Relaxed surfaces of GaAl4N5 (I-4)

Miller indices refer to the conventional cell with roughly a = 6.9 Å, c = 4.4 Å. A slab's termination, or an adsorbate's site, needn't be the most stable one. Unless it was free, the lattice is the bulk crystal's, which may come from another functional.

A (120) slab (28 Al, 7 Ga and 35 N atoms), relaxed in r2SCAN:
70
Lattice="4.3957 0 0 0 15.5361 0 0 0 23.3392" pbc="T T F"
N 1.206 0.007 6.969
N 1.166 3.113 7.048
N 1.127 9.279 7.015
N 1.118 12.461 7.023
N 1.175 6.213 7.052
Al 2.031 1.567 7.203
Al 2.031 4.661 7.218
Al 2.04 7.759 7.213
Ga 2.012 10.871 7.197
Al 2.032 13.982 7.192
Ga 0.024 -0.001 8.507
Al 0.018 3.11 8.512
N 3.362 4.667 8.515
Al 0.018 6.225 8.51
Al 0.013 9.315 8.515
Al 0.014 12.423 8.526
N 3.304 13.945 8.547
N 3.306 1.588 8.556
N 3.33 7.77 8.555
N 3.356 10.87 8.591
Al 2.221 1.553 10.135
N 1.085 3.067 10.112
Ga 2.213 4.662 10.131
N 1.081 6.255 10.114
Al 2.215 7.769 10.119
N 1.142 9.326 10.073
Al 2.213 10.883 10.126
N 1.114 12.429 10.113
Al 2.217 13.973 10.125
N 1.153 15.531 10.149
N 3.353 13.986 11.63
Al 0.027 0.009 11.665
N 3.324 1.554 11.67
Al 0.027 3.098 11.674
N 3.353 4.657 11.709
Al 0.024 6.216 11.678
N 3.287 7.73 11.666
Ga 0.024 9.322 11.67
N 3.287 10.913 11.673
Al 0.024 12.427 11.661
N 1.085 0.04 13.227
Al 2.221 1.554 13.204
N 1.153 3.112 13.19
Al 2.217 4.671 13.214
N 1.114 6.214 13.226
Al 2.213 7.76 13.213
Al 2.215 10.874 13.22
N 1.081 12.388 13.225
Ga 2.213 13.981 13.208
N 1.142 9.317 13.266
N 3.356 7.773 14.748
N 3.306 1.519 14.783
Ga 0.024 3.108 14.832
N 3.304 4.698 14.792
Al 0.014 6.22 14.813
Al 0.013 9.328 14.824
N 3.33 10.874 14.784
Al 0.018 12.418 14.829
N 3.362 13.976 14.824
Al 0.018 15.533 14.827
Al 2.031 1.54 16.136
Al 2.032 4.661 16.147
Ga 2.012 7.772 16.143
Al 2.04 10.885 16.126
Al 2.031 13.982 16.122
N 1.118 6.182 16.316
N 1.127 9.364 16.324
N 1.175 12.43 16.287
N 1.166 15.53 16.291
N 1.206 3.1 16.37

A (312) slab (28 Al, 7 Ga and 35 N atoms), relaxed in r2SCAN with the first 30 atoms held:
70
Lattice="5.3821 0 0 1.7922 12.6865 0 0 0 23.3471" pbc="T T F"
Ga 0 0 10.118
N 5.376 1.953 10.119
Al 3.58 2.537 10.112
Al 1.79 5.067 10.122
N 1.771 6.956 10.078
Al 5.384 7.62 10.114
N 5.381 9.515 10.118
Al 3.595 10.149 10.122
N 3.634 12.037 10.112
N 3.567 4.427 10.162
N 2.669 1.882 11.632
Al 0.899 2.545 11.668
N 0.896 4.441 11.672
Al 4.492 5.074 11.676
N 4.532 6.963 11.666
Ga 2.69 7.612 11.672
N 2.684 9.565 11.673
Al 6.27 10.15 11.666
N 6.256 12.039 11.716
Al 4.48 12.68 11.676
Al 0.007 0 13.23
N 5.429 1.889 13.22
Ga 3.587 2.538 13.225
N 3.582 4.491 13.227
Al 1.785 5.075 13.22
Al 5.377 7.606 13.23
N 5.358 9.494 13.185
Al 3.589 10.158 13.221
N 3.586 12.053 13.225
N 1.772 6.965 13.269
N 3.529 4.388 6.967
N 1.748 6.938 7.04
N 5.39 9.478 7.014
N 3.549 12.078 7.021
N 5.336 1.873 7.059
Al 0.135 0.11 7.203
Al 3.734 2.634 7.208
Al 1.949 5.177 7.196
Al 5.536 7.711 7.199
Ga 3.747 10.265 7.194
Al 2.692 0.007 8.515
Al 0.901 2.533 8.518
N 0.926 4.413 8.548
Ga 4.482 5.07 8.514
N 4.461 7.012 8.545
Al 2.677 7.61 8.511
Al 6.276 10.139 8.522
N 6.239 12.018 8.505
N 2.678 1.892 8.554
N 2.655 9.491 8.592
N 2.648 1.879 14.841
Al 0.888 2.534 14.83
N 0.86 4.412 14.752
Al 4.487 5.081 14.819
N 4.473 6.968 14.796
Al 2.698 7.611 14.829
N 2.718 9.491 14.787
Ga 6.272 10.145 14.829
N 6.254 12.085 14.794
Al 4.469 12.684 14.828
Al 0.149 0.114 16.135
Al 3.739 2.636 16.14
Ga 1.952 5.189 16.145
Al 5.519 7.717 16.145
Al 3.734 10.253 16.147
N 5.337 1.874 16.3
N 3.597 4.406 16.315
N 1.763 7.002 16.327
N 3.531 12.014 16.294
N 5.317 9.471 16.378

A (130) slab (40 Al, 10 Ga and 50 N atoms), relaxed in r2SCAN with the first 38 atoms held:
100
Lattice="8.7913 0 0 2.1978 10.9857 0 0 0 24.9257" pbc="T T F"
Ga 4.396 6.591 10.484
Ga 8.791 6.591 10.484
N 3.265 8.167 10.714
N 7.66 8.167 10.714
Al 4.396 9.668 10.915
Al 8.792 9.668 10.915
N 1.131 0.229 11.106
N 5.527 0.229 11.106
Al 2.197 1.767 11.364
Al 6.593 1.767 11.364
N 1.099 3.296 11.583
N 5.495 3.296 11.583
Al 2.197 4.825 11.802
Al 6.593 4.825 11.802
N 5.527 6.362 12.06
N 9.922 6.362 12.06
Al 2.198 7.909 12.251
Al 6.594 7.909 12.251
N 5.463 9.41 12.452
N 9.858 9.41 12.452
Ga 0 0 12.682
Ga 4.396 0 12.682
N 3.265 1.576 12.911
N 7.66 1.576 12.911
Al 4.396 3.077 13.112
Al 8.792 3.077 13.112
N 3.329 4.623 13.303
N 7.724 4.623 13.303
Al 4.395 6.161 13.561
Al 8.791 6.161 13.561
N 3.297 7.69 13.78
N 7.692 7.69 13.78
Al 4.395 9.219 13.999
Al 8.791 9.219 13.999
N 3.329 10.756 14.257
N 7.724 10.756 14.257
Al 2.198 1.317 14.448
Al 6.594 1.317 14.448
Al 9.705 4.746 7.006
N 2.637 5.55 7.085
N 8.054 5.47 7.142
Al 3.929 6.832 7.467
Al 8.704 7.072 7.63
N 3.302 8.516 7.648
N 7.75 8.556 7.682
Al 4.203 10.011 8.023
N 1.133 0.601 8.055
N 5.493 0.595 8.069
Al 8.61 10.059 8.065
Ga 2.076 2.105 8.496
Ga 6.377 2.151 8.454
N 5.542 3.761 8.506
Al 6.665 5.2 8.501
N 1.154 3.736 8.553
N 5.446 6.724 8.716
Al 2.239 5.276 8.885
N 9.952 6.845 9.015
Al 6.539 8.291 9.068
Al 2.204 8.376 9.144
N 5.496 9.854 9.357
N 9.915 9.901 9.379
Al 4.397 0.407 9.563
Al 8.797 0.444 9.558
N 7.743 1.966 9.842
N 3.373 1.97 9.864
Al 4.468 3.534 9.993
Al 8.754 3.534 10.036
N 7.655 5.04 10.212
N 3.322 5.002 10.311
N 5.518 2.828 14.604
N 1.059 2.796 14.695
Ga 2.146 4.376 14.886
Ga 6.684 4.357 14.959
N 5.518 5.949 15.098
N 9.877 5.986 15.127
Al 6.606 7.472 15.348
Al 2.186 7.491 15.356
N 5.537 9.001 15.505
N 9.925 9.052 15.535
Al 6.591 10.534 15.774
N 3.318 1.062 15.873
Al 2.146 10.614 15.857
Al 4.421 2.612 16.03
N 7.621 1.196 16.158
Al 8.869 2.699 16.422
N 3.407 4.182 16.399
Al 4.266 5.769 16.411
N 7.822 4.189 16.479
Al 8.604 5.776 16.478
N 3.305 7.203 16.837
N 7.699 7.271 16.844
Ga 4.193 8.811 16.875
Ga 8.567 8.888 16.914
Al 2.122 0.831 17.301
N 3.312 10.356 17.294
N 7.641 10.421 17.313
Al 6.138 1.095 17.451
N 1.472 2.438 17.779
N 4.832 2.352 17.832
Al 3.121 3.162 17.926
